Relaxed structures from a DFT study of Ge on Sn's site in free-standing monolayer SnS (puckered)

They can include metastable forms and reference structures, such as a clean host or a free molecule. Learned potentials proposed many of the starting structures, and made any amorphous part.

A slab (GeS50Sn49, charge +2), relaxed in r2SCAN+rVV10:
100
Lattice="19.7938 0 0 0 21.7673 0 0 0 19" pbc="T T F"
S 1.971 2.573 7.745
Sn 19.718 21.563 7.812
Sn 4.164 4.555 7.906
Sn 8.049 4.355 8.021
Sn 19.748 4.438 8.022
Sn 3.937 0.046 8.064
Sn 11.891 4.321 8.089
Sn 15.746 4.458 8.079
Sn 0.017 8.74 8.141
Sn 3.971 8.759 8.113
Sn 7.981 8.755 8.097
Sn 19.792 17.3 8.138
Sn 15.793 21.728 8.105
Sn 7.896 0.012 8.182
Sn 15.833 8.711 8.211
Sn 11.861 8.758 8.175
Sn 0.009 13.033 8.194
Sn 3.969 13.039 8.183
Sn 7.904 13.058 8.24
Sn 15.847 13.052 8.241
Sn 3.975 17.343 8.179
Sn 15.819 17.37 8.217
Sn 11.856 21.711 8.151
Sn 11.921 13.015 8.29
Sn 7.926 17.374 8.279
Sn 11.862 17.405 8.269
S 5.977 2.7 8.413
S 17.755 2.75 8.401
S 1.989 20.037 8.44
S 9.936 2.573 8.542
S 1.971 6.957 8.473
S 5.981 7.002 8.458
S 17.796 19.966 8.545
S 13.87 2.625 8.554
S 17.918 6.889 8.587
S 9.911 6.991 8.589
S 13.829 7.038 8.62
S 2.001 11.296 8.621
S 5.926 11.273 8.637
S 1.991 15.608 8.627
S 13.862 19.981 8.616
S 13.936 11.205 8.691
S 9.908 11.339 8.678
S 17.796 11.312 8.652
S 5.957 15.636 8.689
S 9.897 15.623 8.718
S 17.811 15.614 8.651
S 13.831 15.676 8.726
S 9.853 20.031 8.658
S 5.84 20.125 8.717
Ge 1.69 2.139 9.89
S 0.054 0.634 10.303
S 4.079 4.838 10.462
S 15.881 0.478 10.618
S 3.51 1.022 10.564
S 0.687 4.043 10.601
S 7.928 4.755 10.575
S 11.858 4.77 10.632
S 15.804 4.892 10.646
S 11.893 0.427 10.68
S 7.844 0.558 10.686
S 3.932 9.019 10.679
S 7.906 9.104 10.654
S 11.85 9.146 10.743
S 0.025 9.153 10.689
S 0.01 13.432 10.739
S 3.962 13.454 10.73
S 0.028 17.838 10.66
S 3.915 17.839 10.708
S 15.972 8.966 10.795
S 7.898 13.444 10.793
S 11.93 13.396 10.84
S 15.837 13.488 10.784
S 7.877 17.876 10.815
S 11.852 17.898 10.798
S 15.872 17.857 10.758
Sn 17.775 2.323 10.934
Sn 5.956 2.494 10.982
Sn 2.116 6.456 10.975
Sn 6.021 6.583 11.006
Sn 1.955 19.602 11.008
Sn 9.903 2.177 11.104
Sn 13.858 2.166 11.093
Sn 9.906 6.497 11.112
Sn 13.757 6.523 11.15
Sn 17.601 6.784 11.102
Sn 17.833 19.561 11.093
Sn 2.009 10.85 11.157
Sn 5.918 10.799 11.159
Sn 13.815 10.843 11.211
Sn 9.849 10.854 11.209
Sn 17.892 10.891 11.185
Sn 9.9 15.147 11.244
Sn 1.99 15.186 11.175
Sn 5.917 15.184 11.224
Sn 17.837 15.197 11.194
Sn 5.897 19.552 11.217
Sn 9.879 19.642 11.204
Sn 13.857 19.614 11.169
Sn 13.875 15.212 11.255

A slab (GeS50Sn49, charge +2), relaxed in r2SCAN+rVV10:
100
Lattice="19.7938 0 0 0 21.7673 0 0 0 19" pbc="T T F"
S 1.98 20.112 7.662
Sn 4.116 0.143 7.801
Sn 19.636 0.138 7.795
Sn 19.788 17.358 8.049
Sn 8.021 0.054 8.063
Sn 15.733 0.054 8.061
Sn 3.968 17.367 8.052
Sn 11.878 21.727 8.108
Sn 0.015 4.417 8.162
Sn 3.945 4.421 8.164
Sn 7.932 4.375 8.206
Sn 11.876 4.438 8.209
Sn 15.82 4.378 8.207
Sn 7.92 17.39 8.181
Sn 11.878 17.362 8.214
Sn 15.838 17.39 8.185
Sn 0.003 8.711 8.274
Sn 3.958 8.712 8.272
Sn 7.899 8.725 8.318
Sn 15.857 8.724 8.322
Sn 3.968 12.991 8.262
Sn 7.939 13.026 8.344
Sn 15.819 13.024 8.347
Sn 19.787 12.987 8.264
S 1.981 2.599 8.446
Sn 11.877 8.64 8.399
Sn 11.879 13.061 8.355
S 5.991 20.139 8.41
S 17.764 20.138 8.405
S 5.869 2.58 8.535
S 17.879 2.581 8.531
S 9.925 2.686 8.621
S 13.829 2.688 8.62
S 1.982 15.68 8.559
S 9.899 20.019 8.578
S 13.856 20.016 8.576
S 1.981 6.969 8.691
S 5.95 6.964 8.702
S 17.806 6.963 8.707
S 1.982 11.266 8.728
S 5.887 15.699 8.694
S 9.875 15.662 8.712
S 13.884 15.664 8.714
S 17.869 15.694 8.696
S 9.839 6.9 8.755
S 13.915 6.901 8.758
S 5.956 11.286 8.762
S 9.924 11.298 8.81
S 13.834 11.297 8.812
S 17.799 11.284 8.767
Sn 1.981 19.948 10.067
S 0.3 0.177 10.397
S 3.657 0.176 10.401
S 0.2 18.237 10.538
S 3.764 18.237 10.543
S 11.878 0.415 10.644
S 7.936 0.515 10.617
S 15.815 0.514 10.614
Ge 1.978 1.949 10.723
S 0.026 4.74 10.714
S 3.937 4.745 10.716
S 7.848 17.945 10.689
S 11.878 17.88 10.737
S 15.913 17.947 10.692
S 7.792 4.612 10.787
S 15.961 4.614 10.79
S 11.875 4.793 10.791
S -0.001 9.096 10.824
S 3.964 9.095 10.823
S 0.033 13.498 10.79
S 3.932 13.5 10.787
S 11.877 9.008 10.946
S 7.917 9.119 10.869
S 15.838 9.117 10.874
S 7.884 13.534 10.875
S 15.872 13.533 10.88
S 11.88 13.567 10.884
Sn 5.959 19.799 10.976
Sn 17.803 19.802 10.972
Sn 9.956 2.163 11.147
Sn 13.798 2.164 11.146
Sn 17.676 2.346 11.052
Sn 6.077 2.352 11.058
Sn 1.983 15.263 11.122
Sn 9.89 19.616 11.133
Sn 13.865 19.616 11.131
Sn 1.981 6.471 11.224
Sn 5.858 6.485 11.223
Sn 17.9 6.478 11.227
Sn 5.91 15.237 11.228
Sn 17.848 15.234 11.229
Sn 9.865 6.454 11.271
Sn 13.886 6.453 11.274
Sn 1.981 10.832 11.272
Sn 5.922 10.844 11.3
Sn 9.896 10.818 11.336
Sn 13.859 10.817 11.338
Sn 17.834 10.84 11.305
Sn 9.89 15.291 11.263
Sn 13.868 15.293 11.265

A slab (GeS50Sn49), relaxed in r2SCAN+rVV10:
100
Lattice="19.7938 0 0 0 21.7673 0 0 0 19" pbc="T T F"
Sn 7.913 0.008 8.045
Sn 15.839 0.01 8.042
Sn 7.919 4.348 8.049
Sn 15.835 4.346 8.048
Sn 0 4.355 8.04
Sn 3.958 4.353 8.039
Sn 3.962 17.39 8.029
Sn 19.791 17.392 8.028
Sn 0.011 21.745 7.976
Sn 3.949 21.743 7.975
Sn 11.875 21.764 8.048
Sn 11.877 4.343 8.059
Sn 0.003 8.697 8.058
Sn 3.955 8.698 8.059
Sn 7.918 8.696 8.061
Sn 11.876 8.692 8.07
Sn 15.835 8.698 8.062
Sn 3.962 13.048 8.051
Sn 19.791 13.049 8.051
Sn 7.922 13.053 8.061
Sn 11.878 13.053 8.068
Sn 15.832 13.054 8.062
Sn 7.918 17.413 8.056
Sn 11.877 17.425 8.065
Sn 15.836 17.416 8.055
S 1.98 2.593 8.427
S 1.98 20.006 8.425
S 5.929 2.616 8.453
S 9.895 2.612 8.482
S 13.859 2.61 8.482
S 17.824 2.616 8.453
S 1.979 6.967 8.493
S 5.936 6.962 8.481
S 9.895 6.958 8.495
S 13.858 6.96 8.493
S 17.818 6.961 8.48
S 1.979 11.319 8.486
S 5.944 11.319 8.489
S 9.903 11.319 8.497
S 13.852 11.317 8.497
S 17.809 11.32 8.49
S 1.979 15.664 8.469
S 5.948 15.666 8.481
S 9.898 15.689 8.496
S 13.857 15.691 8.497
S 17.806 15.669 8.482
S 5.924 20.044 8.466
S 9.89 20.037 8.483
S 13.863 20.037 8.481
S 17.83 20.043 8.462
S 0.106 0.488 10.496
S 3.855 0.488 10.494
S 11.876 0.438 10.577
S 15.868 0.447 10.569
S 7.886 0.452 10.571
S 0.002 4.769 10.572
S 3.957 4.77 10.572
S 7.906 4.771 10.582
S 11.878 4.78 10.589
S 15.845 4.774 10.58
S 0 9.142 10.587
S 3.96 9.142 10.588
S 7.918 9.138 10.59
S 11.876 9.132 10.599
S 15.837 9.137 10.591
S 0 13.498 10.579
S 3.959 13.497 10.579
S 7.923 13.501 10.59
S 11.878 13.506 10.597
S 15.831 13.501 10.592
S 3.956 17.85 10.553
S 0.006 17.851 10.553
S 7.902 17.873 10.586
S 11.877 17.874 10.592
S 15.851 17.875 10.585
Ge 1.982 2.076 10.742
Sn 5.874 2.188 10.984
Sn 9.881 2.165 11.012
Sn 13.872 2.162 11.011
Sn 17.882 2.183 10.983
Sn 1.978 6.484 11.021
Sn 5.921 6.505 11.009
Sn 9.89 6.505 11.023
Sn 13.862 6.508 11.021
Sn 17.829 6.505 11.008
Sn 1.98 10.874 11.017
Sn 5.937 10.871 11.019
Sn 9.896 10.868 11.025
Sn 13.857 10.867 11.025
Sn 17.817 10.872 11.019
Sn 1.979 15.234 11.003
Sn 5.937 15.231 11.012
Sn 9.898 15.237 11.023
Sn 13.857 15.239 11.025
Sn 17.816 15.232 11.012
Sn 1.98 19.597 10.968
Sn 5.922 19.592 10.992
Sn 9.891 19.607 11.014
Sn 13.862 19.608 11.012
Sn 17.832 19.596 10.988

A slab (GeS50Sn49, charge +1, net moment 1 μB), relaxed in r2SCAN+rVV10:
100
Lattice="19.7938 0 0 0 21.7673 0 0 0 19" pbc="T T F"
Sn 7.92 4.349 8.01
Sn 11.877 4.345 8.023
Sn 15.835 4.349 8.01
Sn 0.003 4.363 8
Sn 3.96 4.364 8.001
Sn 3.963 13.045 8.043
Sn 19.79 13.045 8.043
Sn 0.014 21.725 7.958
Sn 3.947 21.724 7.957
Sn 7.911 21.765 8.031
Sn 11.877 21.755 8.036
Sn 15.844 21.764 8.031
Sn 0.003 8.709 8.066
Sn 3.957 8.71 8.066
Sn 7.921 8.707 8.066
Sn 11.877 8.7 8.076
Sn 15.833 8.706 8.067
Sn 7.925 13.051 8.053
Sn 11.877 13.052 8.059
Sn 15.829 13.05 8.054
Sn 3.963 17.397 8.053
Sn 7.919 17.425 8.082
Sn 11.877 17.444 8.096
Sn 15.835 17.426 8.082
Sn 19.791 17.397 8.055
S 1.982 2.607 8.39
S 5.928 2.62 8.412
S 9.895 2.61 8.445
S 13.86 2.61 8.444
S 17.827 2.62 8.412
S 1.981 19.992 8.441
S 1.98 6.981 8.496
S 5.939 6.978 8.482
S 9.896 6.968 8.494
S 13.858 6.968 8.494
S 17.815 6.977 8.482
S 1.98 11.316 8.491
S 5.947 11.318 8.494
S 9.906 11.317 8.502
S 13.848 11.316 8.502
S 17.807 11.317 8.494
S 1.98 15.671 8.481
S 5.949 15.677 8.494
S 9.898 15.707 8.512
S 13.856 15.707 8.512
S 17.805 15.677 8.495
S 5.92 20.039 8.484
S 9.888 20.035 8.502
S 13.866 20.035 8.502
S 17.835 20.039 8.485
S 0.114 0.51 10.473
S 3.848 0.51 10.472
S 0.001 4.767 10.54
S 3.961 4.768 10.54
S 7.879 0.469 10.556
S 11.877 0.455 10.564
S 15.875 0.469 10.555
S 7.906 4.764 10.551
S 11.877 4.771 10.561
S 15.848 4.763 10.551
S -0.001 9.145 10.598
S 3.962 9.146 10.599
S 7.92 9.142 10.6
S 11.877 9.131 10.61
S 15.834 9.141 10.6
S -0.001 13.497 10.578
S 3.961 13.497 10.578
S 7.924 13.501 10.589
S 11.877 13.512 10.595
S 15.829 13.501 10.589
S 0.005 17.847 10.582
S 3.956 17.847 10.581
S 7.9 17.881 10.614
S 11.877 17.888 10.626
S 15.854 17.882 10.615
Ge 1.981 2.09 10.705
Sn 5.868 2.211 10.946
Sn 17.887 2.21 10.946
Sn 9.877 2.181 10.978
Sn 13.877 2.181 10.978
Sn 1.98 6.474 11.024
Sn 5.924 6.497 11.011
Sn 9.89 6.493 11.022
Sn 13.864 6.493 11.022
Sn 17.83 6.496 11.011
Sn 1.98 10.876 11.026
Sn 5.94 10.875 11.028
Sn 9.898 10.868 11.034
Sn 13.855 10.868 11.034
Sn 17.814 10.874 11.027
Sn 1.98 15.226 11.017
Sn 5.939 15.225 11.026
Sn 9.897 15.233 11.039
Sn 13.857 15.233 11.039
Sn 17.815 15.225 11.026
Sn 1.981 19.591 10.994
Sn 5.921 19.594 11.021
Sn 9.89 19.62 11.043
Sn 13.864 19.62 11.043
Sn 17.833 19.595 11.021

A slab (GeS50Sn49, charge +1, net moment 1 μB), relaxed in r2SCAN+rVV10:
100
Lattice="19.7938 0 0 0 21.7673 0 0 0 19" pbc="T T F"
Sn 7.913 0.001 8.038
Sn 15.839 0.002 8.037
Sn 7.92 4.347 8.037
Sn 11.877 4.344 8.048
Sn 15.834 4.346 8.035
Sn 0 4.355 8.025
Sn 3.959 4.353 8.025
Sn 3.962 13.043 8.037
Sn 7.922 13.047 8.049
Sn 15.832 13.048 8.049
Sn 19.792 13.045 8.038
Sn 3.962 17.394 8.041
Sn 19.791 17.396 8.04
Sn 0.012 21.735 7.968
Sn 3.949 21.733 7.966
Sn 11.875 21.759 8.044
Sn 0.004 8.698 8.058
Sn 3.956 8.698 8.059
Sn 7.919 8.695 8.062
Sn 11.876 8.691 8.071
Sn 15.835 8.696 8.061
Sn 11.878 13.047 8.056
Sn 7.919 17.417 8.066
Sn 11.876 17.43 8.075
Sn 15.834 17.418 8.065
S 1.98 2.597 8.42
S 5.928 2.617 8.444
S 17.824 2.619 8.444
S 1.98 20.004 8.441
S 9.895 2.613 8.474
S 13.858 2.612 8.474
S 1.979 6.972 8.501
S 5.936 6.967 8.488
S 9.895 6.961 8.502
S 13.858 6.963 8.501
S 17.818 6.967 8.488
S 1.979 11.319 8.486
S 5.943 11.317 8.489
S 9.903 11.316 8.497
S 13.852 11.314 8.496
S 17.81 11.319 8.489
S 1.979 15.672 8.474
S 5.947 15.675 8.487
S 9.897 15.697 8.502
S 13.856 15.699 8.502
S 17.806 15.677 8.487
S 5.922 20.043 8.483
S 9.889 20.037 8.498
S 13.863 20.037 8.496
S 17.831 20.043 8.479
S 0.108 0.497 10.49
S 3.85 0.498 10.487
S 11.876 0.446 10.575
S 7.883 0.46 10.567
S 15.87 0.458 10.565
S 0.001 4.767 10.561
S 3.957 4.768 10.561
S 7.905 4.768 10.575
S 11.877 4.777 10.584
S 15.847 4.771 10.572
S 0.001 9.147 10.589
S 3.959 9.146 10.59
S 7.917 9.141 10.593
S 11.876 9.134 10.603
S 15.838 9.141 10.593
S 0 13.499 10.571
S 3.959 13.499 10.57
S 7.922 13.501 10.582
S 11.878 13.507 10.589
S 15.832 13.502 10.583
S 3.956 17.85 10.568
S 0.006 17.851 10.568
S 7.902 17.874 10.598
S 11.876 17.876 10.606
S 15.851 17.876 10.598
Ge 1.979 2.077 10.733
Sn 5.871 2.192 10.976
Sn 9.88 2.169 11.006
Sn 13.873 2.168 11.005
Sn 17.883 2.19 10.976
Sn 1.978 6.475 11.031
Sn 5.922 6.499 11.019
Sn 9.89 6.499 11.034
Sn 13.863 6.501 11.033
Sn 17.829 6.499 11.019
Sn 1.979 10.877 11.02
Sn 5.937 10.873 11.022
Sn 9.896 10.868 11.029
Sn 13.858 10.867 11.028
Sn 17.817 10.874 11.022
Sn 1.979 15.228 11.01
Sn 5.937 15.226 11.019
Sn 9.898 15.231 11.031
Sn 13.857 15.233 11.031
Sn 17.816 15.227 11.019
Sn 1.981 19.593 10.991
Sn 5.924 19.588 11.014
Sn 9.891 19.606 11.034
Sn 13.862 19.607 11.032
Sn 17.83 19.591 11.011

A slab (GeS50Sn49, charge +2), relaxed in HSE06:
100
Lattice="19.8228 0 0 0 22.1929 0 0 0 19" pbc="T T F"
S 1.942 2.639 7.768
Sn 19.748 21.988 7.846
Sn 4.192 4.68 7.95
Sn 3.925 0.051 8.107
Sn 11.921 4.411 8.114
Sn 8.086 4.462 8.054
Sn 19.803 4.479 8.079
Sn 15.778 4.568 8.124
Sn 7.991 8.931 8.118
Sn 15.82 22.147 8.147
Sn 7.897 0.035 8.231
Sn 0.011 8.919 8.172
Sn 3.964 8.919 8.154
Sn 11.88 8.948 8.193
Sn 15.85 8.899 8.208
Sn 0.01 13.294 8.234
Sn 3.971 13.297 8.224
Sn 19.82 17.644 8.183
Sn 3.972 17.683 8.225
Sn 11.873 22.146 8.192
Sn 7.899 13.315 8.271
Sn 11.922 13.285 8.305
Sn 15.863 13.311 8.266
Sn 7.929 17.713 8.308
Sn 11.868 17.748 8.303
Sn 15.841 17.712 8.254
S 5.997 2.826 8.402
S 17.776 2.838 8.408
S 5.982 7.162 8.436
S 9.961 2.663 8.53
S 1.965 7.118 8.479
S 1.987 20.467 8.46
S 13.904 2.725 8.552
S 17.903 7.114 8.563
S 9.929 7.174 8.567
S 13.847 7.219 8.586
S 5.924 11.523 8.626
S 2.002 11.55 8.614
S 9.909 11.596 8.644
S 17.823 11.565 8.631
S 1.991 15.946 8.629
S 17.836 15.954 8.643
S 13.879 20.405 8.608
S 17.822 20.384 8.551
S 13.932 11.484 8.669
S 5.956 15.976 8.684
S 9.899 15.967 8.712
S 13.843 16.015 8.709
S 9.857 20.475 8.653
S 5.839 20.577 8.746
Ge 1.689 2.185 9.914
S 0.055 0.683 10.33
S 4.107 4.987 10.498
S 15.906 0.519 10.649
S 3.514 1.09 10.584
S 7.951 4.891 10.601
S 11.88 4.911 10.646
S 11.916 0.477 10.711
S 7.856 0.642 10.72
S 0.728 4.085 10.651
S 15.83 5.062 10.679
S 3.931 9.213 10.713
S 7.914 9.317 10.666
S 0.019 9.368 10.712
S 0.024 18.215 10.698
S 3.916 18.222 10.746
S 15.973 9.194 10.795
S 11.864 9.375 10.754
S 0.004 13.725 10.772
S 3.965 13.749 10.764
S 7.904 13.736 10.816
S 11.927 13.697 10.848
S 15.856 13.784 10.8
S 15.886 18.233 10.785
S 7.885 18.261 10.831
S 11.862 18.286 10.821
Sn 17.809 2.364 10.93
Sn 5.98 2.577 10.963
Sn 2.123 6.573 10.964
Sn 6.054 6.736 10.982
Sn 1.953 19.976 11.021
Sn 9.933 2.246 11.086
Sn 13.885 2.213 11.079
Sn 9.933 6.641 11.082
Sn 13.773 6.682 11.112
Sn 17.585 6.999 11.079
Sn 5.921 11.005 11.138
Sn 2.012 11.061 11.138
Sn 17.851 19.932 11.093
Sn 9.858 11.085 11.167
Sn 13.826 11.07 11.179
Sn 17.906 11.108 11.154
Sn 9.903 15.444 11.229
Sn 1.988 15.477 11.168
Sn 5.923 15.48 11.211
Sn 13.883 15.504 11.228
Sn 17.858 15.494 11.177
Sn 5.901 19.927 11.232
Sn 9.887 20.027 11.188
Sn 13.874 19.999 11.153

A slab (GeS50Sn49, charge +2), relaxed in HSE06:
100
Lattice="19.8228 0 0 0 22.1929 0 0 0 19" pbc="T T F"
S 1.979 20.55 7.67
Sn 4.122 0.134 7.84
Sn 19.66 0.136 7.841
Sn 8.042 0.069 8.114
Sn 15.743 0.066 8.113
Sn 3.964 17.709 8.113
Sn 19.819 17.709 8.113
Sn 11.893 22.145 8.148
Sn 0.028 4.477 8.213
Sn 3.943 4.478 8.213
Sn 7.944 4.462 8.235
Sn 11.897 4.534 8.241
Sn 15.847 4.46 8.233
Sn 7.923 17.734 8.248
Sn 15.861 17.733 8.25
Sn 0.004 8.881 8.323
Sn 3.962 8.882 8.323
Sn 3.968 13.246 8.326
Sn 19.817 13.246 8.326
Sn 11.892 17.7 8.272
Sn 11.896 8.801 8.426
Sn 7.901 8.89 8.36
Sn 15.888 8.888 8.361
Sn 7.946 13.274 8.395
Sn 11.893 13.31 8.408
Sn 15.839 13.272 8.396
S 6.015 20.575 8.414
S 17.769 20.573 8.416
S 1.986 2.645 8.479
S 5.886 2.666 8.529
S 17.906 2.665 8.528
S 9.945 2.78 8.61
S 13.846 2.778 8.609
S 1.98 16.031 8.605
S 9.909 20.443 8.587
S 13.875 20.441 8.586
S 1.984 7.143 8.69
S 5.951 7.123 8.7
S 9.85 7.065 8.737
S 13.938 7.065 8.739
S 17.839 7.122 8.7
S 1.981 11.517 8.743
S 5.882 16.046 8.735
S 9.883 15.999 8.722
S 13.901 15.998 8.723
S 17.901 16.045 8.737
S 5.958 11.537 8.772
S 9.933 11.543 8.816
S 13.852 11.541 8.818
S 17.828 11.536 8.772
Sn 1.981 20.362 10.067
S 3.639 0.145 10.431
S 0.321 0.151 10.43
S 0.209 18.675 10.579
S 3.752 18.672 10.578
S 11.894 0.458 10.673
S 7.959 0.586 10.661
S 15.83 0.583 10.66
Ge 1.982 1.935 10.743
S 7.854 18.335 10.741
S 15.928 18.333 10.742
S 7.799 4.719 10.816
S 15.992 4.719 10.815
S 0.031 4.862 10.753
S 3.938 4.862 10.754
S 11.896 4.941 10.82
S 0.031 13.785 10.847
S 3.931 13.787 10.846
S 11.891 18.258 10.786
S 3.969 9.298 10.867
S 7.925 9.321 10.904
S 15.864 9.319 10.904
S 19.819 9.298 10.867
S 7.895 13.819 10.917
S 15.889 13.818 10.918
S 11.892 13.857 10.923
Sn 17.665 2.444 11.047
Sn 6.127 2.452 11.049
S 11.892 9.194 10.968
Sn 5.965 20.209 10.975
Sn 17.815 20.208 10.976
Sn 9.986 2.223 11.13
Sn 13.804 2.221 11.129
Sn 9.904 20 11.134
Sn 13.878 19.999 11.134
Sn 1.985 6.606 11.212
Sn 5.869 6.596 11.211
Sn 9.891 6.602 11.244
Sn 13.907 6.595 11.247
Sn 17.924 6.597 11.21
Sn 1.98 15.545 11.155
Sn 1.982 11.034 11.277
Sn 5.928 11.048 11.301
Sn 9.91 11.014 11.329
Sn 13.878 11.011 11.33
Sn 17.86 11.047 11.301
Sn 5.919 15.515 11.257
Sn 17.865 15.513 11.259
Sn 9.9 15.584 11.264
Sn 13.884 15.583 11.264

A slab (GeS50Sn49), relaxed in HSE06:
100
Lattice="19.8228 0 0 0 22.1929 0 0 0 19" pbc="T T F"
Sn 0.016 22.153 8
Sn 3.951 22.151 7.998
Sn 0.004 4.422 8.066
Sn 3.96 4.421 8.064
Sn 7.931 4.418 8.072
Sn 11.895 4.411 8.086
Sn 15.857 4.416 8.074
Sn 11.893 8.847 8.099
Sn 0.002 8.854 8.088
Sn 3.962 8.854 8.088
Sn 7.929 8.85 8.091
Sn 15.857 8.851 8.092
Sn 3.968 13.287 8.082
Sn 7.934 13.292 8.094
Sn 11.894 13.293 8.1
Sn 15.853 13.292 8.095
Sn 19.819 13.288 8.083
Sn 3.969 17.712 8.055
Sn 7.929 17.737 8.084
Sn 15.858 17.739 8.085
Sn 19.819 17.714 8.056
Sn 11.894 17.753 8.097
Sn 7.922 22.186 8.072
Sn 11.894 22.177 8.078
Sn 15.866 22.186 8.073
S 1.981 2.657 8.413
S 5.937 2.686 8.429
S 17.85 2.685 8.431
S 1.982 15.984 8.449
S 1.983 20.407 8.401
S 5.932 20.45 8.445
S 17.857 20.449 8.445
S 9.909 2.678 8.461
S 13.879 2.676 8.462
S 1.982 7.121 8.474
S 5.945 7.116 8.462
S 9.909 7.11 8.476
S 13.877 7.112 8.476
S 17.842 7.116 8.463
S 1.982 11.556 8.47
S 5.953 11.556 8.474
S 9.918 11.555 8.483
S 13.87 11.554 8.483
S 17.834 11.557 8.475
S 5.957 15.988 8.463
S 9.912 16.014 8.481
S 13.876 16.015 8.482
S 17.831 15.989 8.464
S 9.903 20.448 8.464
S 13.884 20.447 8.463
S 0.112 0.517 10.507
S 3.854 0.517 10.504
S 7.892 0.477 10.589
S 11.894 0.464 10.598
S 15.896 0.474 10.59
S 0.001 4.878 10.589
S 3.962 4.879 10.588
S 7.917 4.879 10.597
S 11.894 4.888 10.608
S 15.868 4.881 10.598
S -0.001 9.337 10.608
S 3.966 9.336 10.608
S 7.929 9.332 10.612
S 11.893 9.324 10.621
S 15.859 9.332 10.613
S 0 13.779 10.602
S 3.965 13.778 10.601
S 7.934 13.781 10.613
S 11.894 13.789 10.619
S 15.854 13.782 10.614
S 0.005 18.212 10.572
S 3.961 18.211 10.571
S 7.913 18.241 10.604
S 11.893 18.247 10.614
S 15.875 18.242 10.605
Ge 1.984 2.111 10.726
Sn 1.983 19.961 10.935
Sn 5.878 2.217 10.95
Sn 9.893 2.192 10.982
Sn 13.896 2.19 10.983
Sn 17.912 2.214 10.952
Sn 1.981 6.599 10.991
Sn 5.931 6.615 10.98
Sn 9.904 6.616 10.994
Sn 13.883 6.617 10.994
Sn 17.854 6.616 10.981
Sn 1.982 11.071 10.992
Sn 5.946 11.069 10.995
Sn 9.91 11.063 11.002
Sn 13.876 11.062 11.002
Sn 17.841 11.069 10.996
Sn 1.983 15.517 10.975
Sn 5.946 15.514 10.985
Sn 9.911 15.52 11
Sn 13.877 15.521 11
Sn 17.842 15.515 10.986
Sn 5.929 19.958 10.963
Sn 9.904 19.98 10.986
Sn 13.884 19.981 10.986
Sn 17.86 19.961 10.963

A slab (GeS50Sn49, charge -1, net moment 1 μB), relaxed in r2SCAN+rVV10:
100
Lattice="19.7938 0 0 0 21.7673 0 0 0 19" pbc="T T F"
Sn 7.914 0.007 8.041
Sn 15.839 0.012 8.041
Sn 7.921 4.35 8.046
Sn 11.877 4.345 8.05
Sn 15.834 4.348 8.046
Sn 0.003 4.358 8.039
Sn 3.956 4.357 8.039
Sn 0.001 13.05 8.049
Sn 3.959 13.05 8.049
Sn 3.958 17.395 8.029
Sn 19.791 17.394 8.028
Sn 0.012 21.75 7.977
Sn 3.944 21.745 7.975
Sn 11.877 21.762 8.039
Sn 0.007 8.7 8.058
Sn 3.955 8.699 8.056
Sn 7.919 8.699 8.063
Sn 11.877 8.692 8.062
Sn 15.836 8.699 8.062
Sn 11.878 13.05 8.061
Sn 7.921 13.056 8.063
Sn 15.833 13.052 8.062
Sn 7.917 17.413 8.055
Sn 11.879 17.42 8.058
Sn 15.836 17.415 8.056
S 1.98 2.593 8.416
S 5.929 2.622 8.445
S 17.823 2.622 8.449
S 1.979 20.006 8.416
S 9.895 2.615 8.469
S 13.858 2.614 8.471
S 1.981 6.966 8.485
S 5.935 6.969 8.481
S 9.895 6.962 8.486
S 13.859 6.964 8.485
S 17.819 6.968 8.479
S 1.979 11.32 8.479
S 5.943 11.327 8.488
S 9.902 11.321 8.489
S 13.853 11.318 8.489
S 17.812 11.324 8.489
S 1.978 15.667 8.461
S 5.946 15.674 8.477
S 9.898 15.69 8.487
S 13.859 15.691 8.488
S 17.807 15.674 8.48
S 5.923 20.048 8.459
S 9.891 20.038 8.472
S 13.863 20.038 8.47
S 17.829 20.052 8.461
S 0.106 0.496 10.503
S 3.855 0.493 10.501
S 7.887 0.45 10.573
S 11.876 0.443 10.573
S 15.863 0.449 10.574
S 0.002 4.773 10.579
S 3.96 4.773 10.578
S 7.909 4.771 10.586
S 11.877 4.787 10.587
S 15.845 4.773 10.586
S 0.001 9.146 10.594
S 3.961 9.15 10.592
S 7.918 9.138 10.599
S 11.876 9.138 10.598
S 15.837 9.137 10.599
S -0.001 13.503 10.584
S 3.959 13.506 10.583
S 7.923 13.503 10.598
S 11.879 13.51 10.596
S 15.832 13.499 10.598
S 0.003 17.857 10.558
S 3.955 17.855 10.559
S 7.903 17.872 10.591
S 11.877 17.879 10.59
S 15.851 17.875 10.592
Ge 1.981 2.082 10.739
Sn 5.877 2.186 10.982
Sn 9.88 2.165 11.005
Sn 13.872 2.165 11.007
Sn 17.876 2.184 10.985
Sn 1.981 6.487 11.019
Sn 5.929 6.502 11.014
Sn 9.891 6.509 11.02
Sn 13.865 6.508 11.019
Sn 17.826 6.504 11.012
Sn 1.981 10.877 11.016
Sn 5.941 10.872 11.023
Sn 9.895 10.869 11.025
Sn 13.858 10.868 11.024
Sn 17.815 10.871 11.024
Sn 1.978 15.238 11.001
Sn 5.939 15.235 11.013
Sn 9.896 15.237 11.021
Sn 13.859 15.237 11.022
Sn 17.814 15.229 11.016
Sn 1.979 19.601 10.966
Sn 5.924 19.593 10.991
Sn 9.89 19.606 11.009
Sn 13.863 19.61 11.008
Sn 17.829 19.594 10.992
